Relaxed surfaces of Th3Pd20Ge6 (Fm-3m)

Miller indices refer to the conventional cell with roughly a = 12.4 Å. A slab's termination, or an adsorbate's site, needn't be the most stable one. Unless it was free, the lattice is the bulk crystal's, which may come from another functional.

A (111) slab (12 Ge, 40 Pd and 6 Th atoms), relaxed in PBEsol:
58
Lattice="8.7746 0 0 -4.3873 7.599 0 0 0 28.2503" pbc="T T F"
Pd -2.106 3.85 8.094
Pd 2.106 3.85 8.094
Pd 0 7.498 8.094
Pd 1.855 1.071 8.253
Pd 6.919 1.071 8.253
Pd 4.387 5.457 8.253
Ge 0 2.671 8.365
Ge -2.074 6.264 8.365
Ge 2.074 6.264 8.365
Th 4.387 2.533 9.012
Pd 0 5.066 9.476
Th 0 0 10.426
Pd -1.425 2.677 10.595
Pd 1.425 2.677 10.595
Pd -2.782 5.027 10.595
Pd 2.782 5.027 10.595
Pd -1.357 7.495 10.595
Pd 1.357 7.495 10.595
Pd 4.387 2.533 11.715
Th 0 5.066 12.299
Ge 2.336 1.349 12.459
Ge 6.439 1.349 12.459
Ge 4.387 4.902 12.459
Pd 0 1.751 13.039
Pd -2.871 6.723 13.039
Pd 2.871 6.723 13.039
Pd 4.387 0.13 13.291
Pd 2.306 3.735 13.291
Pd 6.469 3.735 13.291
Pd 2.306 1.331 14.959
Pd 6.469 1.331 14.959
Pd 4.387 4.936 14.959
Pd 0 3.315 15.212
Pd -1.517 5.942 15.212
Pd 1.517 5.942 15.212
Ge 4.387 0.164 15.792
Ge 2.336 3.717 15.792
Ge 6.439 3.717 15.792
Th 0 0 15.951
Pd 4.387 2.533 16.536
Pd 2.782 0.039 17.655
Pd 5.993 0.039 17.655
Pd 1.425 2.389 17.655
Pd 7.35 2.389 17.655
Pd 3.03 5.17 17.655
Pd 5.744 5.17 17.655
Th 0 5.066 17.824
Pd 0 0 18.774
Th 4.387 2.533 19.238
Ge 0 2.395 19.885
Ge -2.313 6.401 19.885
Ge 2.313 6.401 19.885
Pd -1.855 3.995 19.997
Pd 1.855 3.995 19.997
Pd 0 7.208 19.997
Pd 2.106 1.216 20.157
Pd 6.668 1.216 20.157
Pd 4.387 5.167 20.157

A (511) slab (30 Ge, 100 Pd and 15 Th atoms), relaxed in PBEsol:
145
Lattice="8.7746 0 0 -4.3873 22.7971 0 0 0 26.8358" pbc="T T F"
Ge 0 17.931 7.824
Ge 2.345 6.331 7.962
Ge 6.43 6.331 7.962
Pd -2.528 21.57 8.086
Pd 2.528 21.57 8.086
Pd 0 5.518 8.176
Pd 1.53 1.581 8.359
Pd 7.245 1.581 8.359
Pd 4.387 1.961 8.381
Pd -1.575 13.075 8.526
Pd 1.575 13.075 8.526
Pd -1.743 16.321 8.604
Pd 1.743 16.321 8.604
Th 4.387 17.894 8.65
Pd 2.37 4.064 8.949
Pd 6.404 4.064 8.949
Th 0 8.499 8.855
Pd 3.002 8.446 9.036
Pd 5.773 8.446 9.036
Pd 4.387 15.244 9.044
Pd -1.708 19.158 9.009
Pd 1.708 19.158 9.009
Ge 2.493 10.853 9.065
Ge 6.282 10.853 9.065
Pd 4.387 12.49 9.166
Th 0 22.196 9.172
Ge 4.387 22.708 9.217
Pd 4.387 5.997 9.382
Pd 0 11.161 9.707
Pd 4.387 20.183 9.96
Ge 4.387 3.512 10.233
Ge -2.369 14.491 10.268
Ge 2.369 14.491 10.268
Th 0 3.364 10.362
Pd 1.473 6.48 10.404
Pd 7.301 6.48 10.404
Pd 0 13.799 10.673
Pd 2.702 1.741 10.835
Pd 6.072 1.741 10.835
Pd 4.387 10.211 10.822
Pd -2.268 21.674 10.784
Pd 2.268 21.674 10.784
Th 0 16.852 10.884
Pd -3.031 16.791 11.113
Pd 3.031 16.791 11.113
Pd -1.557 9.4 11.238
Pd 1.557 9.4 11.238
Pd 2.353 12.173 11.321
Pd 6.421 12.173 11.321
Ge -2.407 19.219 11.374
Ge 2.407 19.219 11.374
Pd 0 19.855 11.402
Pd 0 0.73 11.508
Pd 2.94 4.73 11.809
Pd 5.835 4.73 11.809
Th 4.387 7.58 11.804
Pd 4.387 14.167 11.79
Ge 0 7.656 12.035
Pd 0 22.349 12.479
Pd 0 5.179 12.609
Ge 4.387 11.804 12.748
Pd -1.6 14.869 12.676
Pd 1.6 14.869 12.676
Ge 2.067 0.3 12.78
Ge 6.708 0.3 12.78
Pd 4.387 18.729 12.782
Th 0 11.777 12.907
Pd -1.503 17.886 13.303
Pd 1.503 17.886 13.303
Pd 1.341 2.533 13.418
Th 4.387 2.533 13.418
Pd 7.434 2.533 13.418
Pd 2.046 7.194 13.368
Pd 6.729 7.194 13.368
Pd 2.885 9.977 13.533
Pd 5.89 9.977 13.533
Pd -2.342 20.669 13.468
Pd 2.342 20.669 13.468
Th 4.387 16.086 13.929
Ge 2.067 4.766 14.056
Ge 6.708 4.766 14.056
Pd 0 9.134 14.054
Ge 0 16.059 14.088
Pd 2.787 12.994 14.16
Pd 5.987 12.994 14.16
Pd 4.387 22.684 14.227
Pd 4.387 5.514 14.356
Ge 4.387 20.207 14.801
Pd 2.94 0.336 15.027
Pd 5.835 0.336 15.027
Pd 0 13.696 15.046
Th 0 20.284 15.032
Pd 0 4.336 15.328
Pd 4.387 8.008 15.434
Ge 1.98 8.644 15.461
Ge 6.795 8.644 15.461
Pd -2.034 15.69 15.515
Pd 2.034 15.69 15.515
Pd -2.83 18.463 15.598
Pd 2.83 18.463 15.598
Pd -1.356 11.072 15.723
Pd 1.356 11.072 15.723
Pd 2.702 3.325 16.001
Pd 6.072 3.325 16.001
Th 4.387 11.011 15.952
Pd 0 17.652 16.014
Pd 2.119 6.19 16.052
Pd 6.655 6.19 16.052
Pd 4.387 14.064 16.163
Pd -2.914 21.383 16.431
Pd 2.914 21.383 16.431
Th 0 1.702 16.474
Ge 4.387 1.554 16.602
Ge -2.019 13.372 16.568
Ge 2.019 13.372 16.568
Pd 0 7.68 16.876
Pd 4.387 16.702 17.129
Pd 0 21.866 17.454
Ge 0 5.155 17.619
Th 4.387 5.667 17.664
Pd 0 15.373 17.67
Pd 2.679 8.705 17.826
Pd 6.095 8.705 17.826
Pd 0 12.62 17.792
Ge -1.894 17.01 17.771
Ge 1.894 17.01 17.771
Pd -1.385 19.417 17.8
Pd 1.385 19.417 17.8
Pd 2.37 1.002 17.886
Pd 6.404 1.002 17.886
Th 4.387 19.364 17.981
Th 0 9.969 18.186
Pd 2.644 11.542 18.232
Pd 6.131 11.542 18.232
Pd -2.812 14.788 18.309
Pd 2.812 14.788 18.309
Pd 4.387 3.105 18.455
Pd 1.53 3.485 18.477
Pd 7.245 3.485 18.477
Pd 1.859 6.294 18.75
Pd 6.915 6.294 18.75
Pd 4.387 22.345 18.66
Ge -2.042 21.532 18.874
Ge 2.042 21.532 18.874
Ge 4.387 9.932 19.012

A (211) slab (30 Ge, 100 Pd and 15 Th atoms), relaxed in PBEsol:
145
Lattice="8.7746 0 0 0 21.4933 0 0 0 29.2804" pbc="T T F"
Pd 0 4.65 8.212
Ge 2.345 5.461 8.182
Ge 6.43 5.461 8.182
Pd 2.252 2.99 8.557
Pd 6.523 2.99 8.557
Pd 1.361 9.911 8.971
Pd 7.414 9.911 8.971
Ge 4.387 1.938 9.144
Pd 4.387 4.611 9.331
Pd 2.543 0.299 9.565
Pd 6.231 0.299 9.565
Th 0 7.331 9.574
Ge 4.387 12.437 9.629
Pd 0 15.13 9.7
Pd 3.047 7.147 9.817
Pd 5.727 7.147 9.817
Pd 4.387 9.962 9.771
Pd 2.911 14.378 9.769
Pd 5.864 14.378 9.769
Pd 0 20.627 9.761
Th 0 1.947 9.874
Th 0 12.531 9.859
Pd 4.387 18.583 10.416
Ge 2.068 19.429 10.357
Ge 6.707 19.429 10.357
Pd 1.55 4.842 10.588
Pd 7.225 4.842 10.588
Pd 2.039 16.948 10.687
Pd 6.735 16.948 10.687
Ge 2.423 9.171 11.02
Ge 6.351 9.171 11.02
Pd 2.389 11.648 10.968
Pd 6.386 11.648 10.968
Pd 2.967 2.624 11.232
Pd 5.808 2.624 11.232
Pd 0 9.581 11.566
Pd 0 18.733 11.792
Ge 0 16.254 11.896
Th 4.387 21.417 11.862
Pd 1.587 14.351 12.043
Pd 7.187 14.351 12.043
Th 4.387 16.049 11.955
Th 4.387 5.38 12.142
Pd 4.387 13.249 12.133
Pd 1.373 21.368 12.121
Pd 7.402 21.368 12.121
Pd 1.539 7.25 12.316
Pd 7.235 7.25 12.316
Pd 4.387 8.223 12.266
Pd 0 2.869 12.4
Ge 0 5.367 12.406
Pd 0 11.917 12.829
Pd 2.838 18.974 12.771
Pd 5.937 18.974 12.771
Ge 2.376 12.403 13.339
Ge 6.399 12.403 13.339
Ge 2.065 1.903 13.388
Ge 6.709 1.903 13.388
Pd 2.327 9.915 13.41
Pd 6.448 9.915 13.41
Pd 2.081 4.471 13.514
Pd 6.694 4.471 13.514
Pd 4.387 2.508 13.83
Pd 1.49 16.869 13.757
Pd 7.285 16.869 13.757
Pd 0 0.989 14.536
Th 0 19.657 14.499
Ge 4.387 9.134 14.646
Pd 4.387 11.614 14.631
Th 0 14.329 14.64
Pd 3.067 14.329 14.64
Pd 5.707 14.329 14.64
Pd 4.387 17.044 14.649
Ge 4.387 19.523 14.635
Pd 2.876 21.449 14.629
Pd 5.899 21.449 14.629
Pd 0 6.175 14.745
Pd 2.876 7.208 14.652
Pd 5.899 7.208 14.652
Th 0 9.001 14.781
Pd 4.387 4.656 15.45
Pd 1.49 11.789 15.523
Pd 7.285 11.789 15.523
Pd 2.081 2.694 15.767
Pd 6.694 2.694 15.767
Ge 2.065 5.262 15.892
Ge 6.709 5.262 15.892
Ge 2.376 16.255 15.941
Ge 6.399 16.255 15.941
Pd 2.327 18.742 15.87
Pd 6.448 18.742 15.87
Pd 2.838 9.684 16.509
Pd 5.937 9.684 16.509
Pd 0 16.74 16.452
Ge 0 1.798 16.874
Pd 0 4.295 16.88
Pd 4.387 20.434 17.014
Pd 1.539 21.408 16.965
Pd 7.235 21.408 16.965
Th 4.387 1.784 17.138
Pd 4.387 15.409 17.147
Pd 1.373 7.29 17.16
Pd 7.402 7.29 17.16
Pd 1.587 14.307 17.237
Pd 7.187 14.307 17.237
Th 4.387 12.609 17.325
Th 4.387 7.24 17.418
Ge 0 12.404 17.385
Pd 0 9.925 17.488
Pd 0 19.077 17.715
Pd 2.967 4.54 18.049
Pd 5.808 4.54 18.049
Pd 2.389 17.009 18.312
Pd 6.386 17.009 18.312
Ge 2.423 19.487 18.261
Ge 6.351 19.487 18.261
Pd 2.039 11.709 18.593
Pd 6.735 11.709 18.593
Pd 1.55 2.322 18.693
Pd 7.225 2.322 18.693
Ge 2.068 9.228 18.924
Ge 6.707 9.228 18.924
Pd 4.387 10.075 18.864
Th 0 5.217 19.407
Th 0 16.127 19.422
Pd 3.047 0.017 19.463
Pd 5.727 0.017 19.463
Pd 0 8.03 19.52
Pd 2.911 14.28 19.511
Pd 5.864 14.28 19.511
Pd 4.387 18.696 19.509
Pd 0 13.528 19.58
Pd 2.543 6.866 19.715
Pd 6.231 6.866 19.715
Ge 4.387 16.221 19.652
Th 0 21.327 19.706
Pd 4.387 2.553 19.949
Ge 4.387 5.227 20.137
Pd 1.361 18.747 20.309
Pd 7.414 18.747 20.309
Pd 2.252 4.175 20.723
Pd 6.523 4.175 20.723
Ge 2.345 1.703 21.098
Ge 6.43 1.703 21.098
Pd 0 2.515 21.068

A (311) slab (18 Ge, 60 Pd and 9 Th atoms), relaxed in PBEsol:
87
Lattice="8.7746 0 0 -4.3873 14.551 0 0 0 25.9575" pbc="T T F"
Pd 4.388 14.515 8.04
Ge 2.066 4.433 8.109
Ge 6.71 4.433 8.109
Pd 3.042 9.197 8.081
Pd 5.735 9.195 8.081
Pd 4.388 3.603 8.205
Pd -1.459 13.814 8.229
Pd 1.456 13.817 8.231
Ge 0 11.85 8.393
Th 4.388 11.95 8.607
Pd 2.054 1.971 8.714
Pd 6.721 1.971 8.714
Pd 0.001 9.409 8.872
Th 4.388 6.66 9.11
Pd 0.001 3.952 9.389
Pd -1.37 6.485 9.374
Pd 1.371 6.485 9.376
Pd -1.99 11.234 9.806
Pd 1.991 11.234 9.805
Ge 0 1.506 9.969
Th 4.387 1.279 10.128
Ge -1.973 8.743 10.18
Ge 1.975 8.743 10.18
Pd -2.845 14.127 10.444
Pd 2.847 14.126 10.443
Pd 2.889 4.345 10.506
Pd 5.886 4.345 10.505
Pd 4.388 9.256 10.7
Pd 0 13.064 10.702
Pd 0.001 8.04 11.55
Pd 4.387 11.774 11.599
Pd 1.476 2.422 11.707
Pd 7.298 2.422 11.707
Pd 2.847 7.075 11.809
Pd 5.93 7.074 11.808
Th 0 5.258 12.023
Ge -2.027 12.413 12.01
Ge 2.027 12.413 12.01
Ge 4.387 5.228 12.248
Pd -2.057 9.926 12.411
Pd 2.057 9.926 12.411
Pd 4.387 2.739 12.595
Th 0 0 12.979
Pd 3.062 -0.001 12.98
Pd 5.713 0.001 12.977
Pd 0 11.812 13.363
Pd 2.33 4.625 13.547
Pd 6.444 4.625 13.546
Ge 0 9.323 13.71
Ge 2.361 2.138 13.947
Ge 6.414 2.138 13.947
Th 4.387 9.293 13.934
Pd -1.542 7.477 14.149
Pd 1.541 7.476 14.149
Pd -2.911 12.129 14.251
Pd 2.911 12.129 14.251
Pd 0 2.777 14.359
Pd 4.387 6.511 14.408
Pd 4.387 1.487 15.256
Pd -0.001 5.295 15.258
Pd 1.54 0.425 15.514
Pd 7.232 0.424 15.514
Pd -1.499 10.206 15.452
Pd 1.498 10.206 15.452
Ge 2.412 5.808 15.778
Ge 6.361 5.808 15.777
Th 0 13.272 15.829
Ge 4.387 13.045 15.988
Pd 2.396 3.317 16.152
Pd 6.377 3.317 16.152
Pd 3.016 8.066 16.582
Pd 5.758 8.066 16.583
Pd 4.387 10.599 16.569
Th 0 7.891 16.848
Pd 4.387 5.142 17.085
Pd -2.333 12.58 17.243
Pd 2.333 12.58 17.244
Th -0.001 2.601 17.351
Ge 4.387 2.701 17.565
Pd 2.931 0.734 17.727
Pd 5.846 0.737 17.728
Ge -2.323 10.118 17.848
Ge 2.322 10.118 17.848
Pd 0 10.949 17.752
Pd 0 0.036 17.918
Pd -1.348 5.356 17.877
Pd 1.345 5.354 17.877

A (531) slab (30 Ge, 100 Pd and 15 Th atoms), relaxed in PBEsol with the first 49 atoms held:
145
Lattice="15.198 0 0 -2.533 14.9855 0 0 0 26.0044" pbc="T T F"
Pd 2.533 14.491 11.119
Pd 2.533 4.348 11.399
Pd -0.882 7.558 11.484
Pd 8.931 11.653 11.508
Pd 4.953 2.512 11.577
Pd 10.245 2.512 11.577
Ge 1.362 6.556 11.586
Pd 1.332 11.852 11.616
Pd 0 2.684 11.671
Ge 8.961 6.846 11.744
Pd -1.651 12.451 11.671
Th 7.599 14.129 11.784
Ge 0.19 14.065 11.902
Pd 7.73 9.013 12.005
Pd 1.764 8.9 12.214
Th 7.599 3.853 12.308
Pd 10.901 13.793 12.402
Pd 4.935 13.679 12.611
Ge 12.475 8.628 12.714
Th 5.066 8.563 12.832
Ge 6.237 0.861 12.872
Pd 0 5.023 12.945
Pd -0.882 10.242 12.945
Ge 13.836 1.151 13.029
Pd 4.953 5.195 13.038
Pd 10.245 5.195 13.038
Pd 11.333 10.841 13
Pd 0.882 0.149 13.132
Pd 3.734 11.04 13.108
Pd 12.665 3.359 13.216
Pd 10.132 8.201 13.497
Pd 3.865 0.521 13.605
Pd 6.717 11.411 13.581
Pd 11.464 0.72 13.714
Pd 2.646 6.365 13.675
Pd 12.552 6.365 13.675
Ge 8.961 10.409 13.684
Pd 8.481 1.319 13.769
Pd 7.599 6.537 13.769
Ge 1.362 10.699 13.842
Th 2.533 2.997 13.881
Ge 10.323 2.933 13.999
Pd 0.131 12.867 14.103
Pd 9.363 12.753 14.312
Th 0 7.707 14.405
Pd 5.835 2.661 14.499
Pd -0.131 2.547 14.708
Ge 4.876 12.481 14.812
Th 12.665 12.417 14.93
Pd 7.6 1.046 8.141
Pd 2.17 0.983 8.336
Th 5.028 11.239 8.348
Ge 12.435 0.882 8.452
Ge 3.584 8.015 8.488
Pd 11.581 5.903 8.627
Pd 5.155 6.158 8.63
Th 5.035 0.806 8.795
Ge 11.34 8.423 8.795
Pd 13.719 7.742 8.934
Pd 12.985 12.208 8.942
Pd 2.52 12.481 8.913
Pd 14.117 2.67 9.049
Pd 11.335 3.032 8.999
Pd 3.745 3.211 9.108
Pd 10.171 10.582 9.113
Pd 7.485 12.49 9.106
Pd 10.077 0.428 9.293
Ge 8.951 2.803 9.334
Ge 1.309 3.103 9.432
Pd 6.556 3.407 9.383
Pd 1.291 7.85 9.469
Pd 0.12 13.545 9.507
Pd 5.101 13.718 9.52
Pd 9.029 7.982 9.574
Pd 5.763 8.733 9.605
Ge 7.838 10.112 9.643
Pd 9.88 13.687 9.621
Th -0.026 10.287 9.745
Pd 0.127 5.263 9.869
Th 0.024 0.02 10.084
Pd 3.145 9.927 10.08
Pd 9.537 5.023 10.199
Pd 12.524 9.837 10.533
Ge 4.89 4.83 10.59
Ge 11.298 12.014 10.722
Th 12.742 4.735 10.81
Pd 7.685 1.131 10.891
Pd 3.689 7.031 10.876
Pd 12.531 1.242 10.963
Pd 6.665 6.523 10.966
Ge 3.72 12.251 10.99
Pd 2.508 1.428 11.084
Pd 11.338 7.231 11.05
Pd 5.91 11.111 11.069
Pd 6.804 14.041 14.924
Ge 13.851 4.725 15.035
Pd 7.469 8.925 15.022
Pd 2.75 8.996 14.968
Ge 6.215 5.021 15.139
Pd 12.561 9.014 15.122
Pd 3.694 14.716 15.076
Pd 8.525 4.124 15.2
Pd 11.391 14.944 15.187
Pd 5.059 7.21 15.394
Pd 2.526 12.129 15.433
Pd 1.717 0.394 15.631
Pd 11.468 4.33 15.731
Pd 1.005 5.025 15.677
Pd 10.252 10.303 15.728
Pd 5.046 10.272 15.849
Pd -0.168 10.454 15.787
Pd 3.902 4.589 15.907
Th 10.081 6.822 15.902
Ge 1.29 14.301 15.926
Ge 9.036 14.549 15.946
Pd 10.35 1.712 16.147
Ge 2.702 6.696 16.249
Pd 4.424 1.594 16.462
Pd 13.109 6.556 16.527
Th 7.589 11.579 16.62
Th 7.669 1.32 16.84
Pd 7.486 6.369 16.79
Pd 1.915 2.818 16.907
Ge -0.075 1.364 17.073
Pd 13.85 3.478 17.115
Pd 10.357 12.839 17.086
Pd 5.122 13.183 17.133
Pd 6.352 3.727 17.234
Pd 1.031 8.291 17.195
Pd -0.043 12.691 17.183
Ge 6.247 8.521 17.277
Ge -1.349 8.825 17.348
Pd 12.718 11.096 17.423
Pd 12.783 13.927 17.445
Pd 3.776 8.565 17.534
Pd 12.744 0.906 17.593
Pd 11.431 8.588 17.642
Pd 8.649 8.933 17.615
Pd 9.205 3.739 17.703
Th 2.173 10.804 17.745
Pd 7.439 14.374 17.745
Ge 11.573 3.046 17.88
Pd 2.6 13.472 17.851
Ge 4.02 3.354 18.088
Ge 10.337 10.696 18.272

A (100) slab (12 Ge, 40 Pd and 6 Th atoms), relaxed in PBEsol with the first 24 atoms held:
58
Lattice="8.7746 0 0 0 8.7746 0 0 0 26.5582" pbc="T T F"
Th 4.387 0 10.912
Th 0 4.387 10.912
Ge 0 0 11.146
Pd 2.859 2.859 11.854
Pd 5.915 2.859 11.854
Pd 2.859 5.915 11.854
Pd 5.915 5.915 11.854
Pd 2.08 0 12.544
Pd 6.694 0 12.544
Pd 0 2.08 12.544
Pd 0 6.694 12.544
Pd 4.387 1.332 14.015
Ge 2.029 2.029 14.015
Ge 6.746 2.029 14.015
Pd 1.332 4.387 14.015
Th 4.387 4.387 14.015
Pd 7.443 4.387 14.015
Ge 2.029 6.746 14.015
Ge 6.746 6.746 14.015
Pd 4.387 7.443 14.015
Pd 2.08 0 15.486
Pd 6.694 0 15.486
Pd 0 2.08 15.486
Pd 0 6.694 15.486
Ge 2.332 2.332 7.673
Ge 6.443 2.332 7.673
Ge 2.332 6.443 7.673
Ge 6.443 6.443 7.673
Th 0 0 7.925
Pd 3.022 0 8.124
Pd 5.753 0 8.124
Pd 0 3.022 8.124
Pd 0 5.753 8.124
Pd 4.387 2.34 9.149
Pd 2.34 4.387 9.149
Pd 6.435 4.387 9.149
Pd 4.387 6.435 9.149
Pd 1.531 1.531 9.982
Pd 7.243 1.531 9.982
Pd 1.531 7.243 9.982
Pd 7.243 7.243 9.982
Ge 4.387 4.387 10.606
Pd 2.843 2.843 16.143
Pd 5.931 2.843 16.143
Pd 2.843 5.931 16.143
Pd 5.931 5.931 16.143
Ge 0 0 17.096
Th 4.387 0 17.128
Th 0 4.387 17.128
Ge 4.387 4.387 17.289
Pd 1.573 1.573 18.057
Pd 7.202 1.573 18.057
Pd 1.573 7.202 18.057
Pd 7.202 7.202 18.057
Pd 4.387 2.289 18.565
Pd 2.289 4.387 18.565
Pd 6.486 4.387 18.565
Pd 4.387 6.486 18.565

A (210) slab (24 Ge, 80 Pd and 12 Th atoms), relaxed in PBEsol with the first 49 atoms held:
116
Lattice="12.4091 0 0 -6.2046 13.8738 0 0 0 26.595" pbc="T T F"
Pd -1.471 3.576 11.243
Pd 1.471 3.576 11.243
Pd 4.734 10.441 11.386
Pd 7.676 10.441 11.386
Pd -2.161 12.065 11.427
Pd 2.161 12.065 11.427
Pd 6.205 2.651 11.551
Pd 4.044 7.482 11.551
Pd 8.365 7.482 11.551
Ge 0 8.116 11.868
Th 3.102 1.387 11.972
Th 9.307 1.387 11.972
Ge 6.205 8.533 12.076
Pd 6.205 0.124 12.393
Pd -2.161 9.167 12.393
Pd 2.161 9.167 12.393
Pd 4.044 4.583 12.517
Pd 8.365 4.583 12.517
Pd -1.471 6.207 12.558
Pd 1.471 6.207 12.558
Pd -4.734 13.073 12.702
Pd 4.734 13.073 12.702
Pd 0 1.808 13.235
Ge 0 4.266 13.151
Ge -3.336 11.099 13.36
Th 0 11.099 13.36
Ge 3.336 11.099 13.36
Pd 6.205 6.516 13.484
Ge 6.205 4.058 13.568
Pd 4.734 9.126 14.017
Pd 7.676 9.126 14.017
Pd 4.734 2.117 14.161
Pd 7.676 2.117 14.161
Pd 2.161 3.741 14.202
Pd 10.248 3.741 14.202
Pd 0 8.2 14.326
Pd -2.161 13.032 14.326
Pd 2.161 13.032 14.326
Ge 6.205 13.665 14.643
Th -3.102 6.937 14.747
Th 3.102 6.937 14.747
Ge 6.205 0.209 14.851
Pd 2.161 0.842 15.168
Pd 10.248 0.842 15.168
Pd 0 5.674 15.168
Pd -2.161 10.133 15.292
Pd 2.161 10.133 15.292
Pd -4.734 11.757 15.333
Pd 4.734 11.757 15.333
Ge -2.845 13.754 7.7
Ge 2.845 13.754 7.7
Ge 0 6.802 8.001
Th 6.205 13.74 8.022
Pd 0 9.24 8.072
Pd -1.439 11.824 8.536
Pd 1.439 11.824 8.536
Pd -1.428 4.93 8.691
Pd 1.428 4.93 8.691
Pd 4.004 6.96 8.814
Pd 8.405 6.96 8.814
Pd 6.205 11.023 8.858
Pd 2.121 1.67 9.004
Pd 10.288 1.67 9.004
Ge 6.205 2.615 8.996
Ge 0 2.983 9.099
Th -3.034 9.699 9.314
Th 3.034 9.699 9.314
Pd 4.742 0.673 9.628
Pd 7.668 0.673 9.628
Pd 6.205 8.422 9.615
Pd -4.026 12.695 9.6
Pd 4.026 12.695 9.6
Pd 4.022 3.457 9.834
Pd 8.387 3.457 9.834
Pd -1.445 7.494 9.94
Pd 1.445 7.494 9.94
Ge 0 12.667 10.358
Ge 2.897 5.53 10.524
Ge 9.513 5.53 10.524
Th 6.205 5.569 10.453
Pd 0 10.165 10.509
Pd 0 0.966 10.721
Ge 6.205 12.39 10.855
Pd 4.76 4.748 15.459
Pd 7.649 4.748 15.459
Pd 6.205 7.381 15.952
Ge 6.205 9.739 16.058
Ge 3.326 2.801 16.183
Ge 9.083 2.801 16.183
Pd 0 12.062 16.204
Th 0 2.795 16.297
Ge 0 9.551 16.356
Pd 4.745 0.822 16.776
Pd 7.664 0.822 16.776
Pd -2.145 4.847 16.905
Pd 2.145 4.847 16.905
Pd -1.503 7.711 16.985
Pd 1.503 7.711 16.985
Pd 0 0.033 17.094
Pd -3.995 9.384 17.061
Pd 3.995 9.384 17.061
Th -3.114 12.472 17.407
Th 3.114 12.472 17.407
Ge 6.205 5.461 17.541
Pd 4.045 6.672 17.491
Pd 8.364 6.672 17.491
Ge 0 5.846 17.687
Pd 6.205 11.357 17.778
Pd 2.215 1.417 17.907
Pd 10.194 1.417 17.907
Pd 4.791 3.473 17.991
Pd 7.618 3.473 17.991
Pd -1.482 10.509 18.099
Pd 1.482 10.509 18.099
Pd 0 13.039 18.638
Ge 6.205 1.597 18.667

A (110) slab (18 Ge, 60 Pd and 9 Th atoms), relaxed in PBEsol:
87
Lattice="8.7746 0 0 0 12.4091 0 0 0 30.5059" pbc="T T F"
Pd 0 0 8.103
Ge 2.407 0 8.387
Ge 6.368 0 8.387
Pd 4.387 1.399 8.813
Pd 4.387 11.01 8.813
Pd 1.772 2.165 9.523
Pd 7.002 2.165 9.523
Pd 1.772 10.244 9.523
Pd 7.002 10.244 9.523
Ge 0 3.476 10.638
Ge 0 8.933 10.638
Th 0 0 10.802
Pd 3.034 0 10.922
Pd 5.74 0 10.922
Th 4.387 3.114 11.006
Pd 2.098 4.7 10.952
Pd 6.676 4.7 10.952
Pd 2.098 7.709 10.952
Pd 6.676 7.709 10.952
Th 4.387 9.295 11.006
Pd 4.387 6.205 11.928
Pd 1.456 2.173 12.364
Pd 7.319 2.173 12.364
Pd 1.456 10.236 12.364
Pd 7.319 10.236 12.364
Pd 0 4.735 12.93
Ge 2.061 6.205 12.88
Ge 6.714 6.205 12.88
Pd 0 7.674 12.93
Ge 2.327 0 13.231
Ge 6.448 0 13.231
Pd 4.387 1.44 13.224
Pd 4.387 10.97 13.224
Pd 2.862 4.025 13.734
Pd 5.913 4.025 13.734
Pd 2.862 8.384 13.734
Pd 5.913 8.384 13.734
Pd 0 0 13.924
Pd 2.289 1.465 15.253
Pd 6.485 1.465 15.253
Ge 4.387 2.866 15.253
Th 0 3.13 15.253
Pd 1.355 6.205 15.253
Th 4.387 6.205 15.253
Pd 7.42 6.205 15.253
Th 0 9.279 15.253
Ge 4.387 9.543 15.253
Pd 2.289 10.944 15.253
Pd 6.485 10.944 15.253
Pd 0 0 16.582
Pd 2.862 4.025 16.772
Pd 5.913 4.025 16.772
Pd 2.862 8.384 16.772
Pd 5.913 8.384 16.772
Ge 2.327 0 17.275
Ge 6.448 0 17.275
Pd 4.387 1.44 17.282
Pd 4.387 10.97 17.282
Pd 0 4.735 17.576
Ge 2.061 6.205 17.626
Ge 6.714 6.205 17.626
Pd 0 7.674 17.576
Pd 1.456 2.173 18.141
Pd 7.319 2.173 18.141
Pd 1.456 10.236 18.141
Pd 7.319 10.236 18.141
Pd 4.387 6.205 18.578
Th 4.387 3.114 19.499
Th 4.387 9.295 19.499
Pd 3.034 0 19.584
Pd 5.74 0 19.584
Pd 2.098 4.7 19.554
Pd 6.676 4.7 19.554
Pd 2.098 7.709 19.554
Pd 6.676 7.709 19.554
Th 0 0 19.704
Ge 0 3.476 19.868
Ge 0 8.933 19.868
Pd 1.772 2.165 20.983
Pd 7.002 2.165 20.983
Pd 1.772 10.244 20.983
Pd 7.002 10.244 20.983
Pd 4.387 1.399 21.693
Pd 4.387 11.01 21.693
Ge 2.407 0 22.119
Ge 6.368 0 22.119
Pd 0 0 22.403
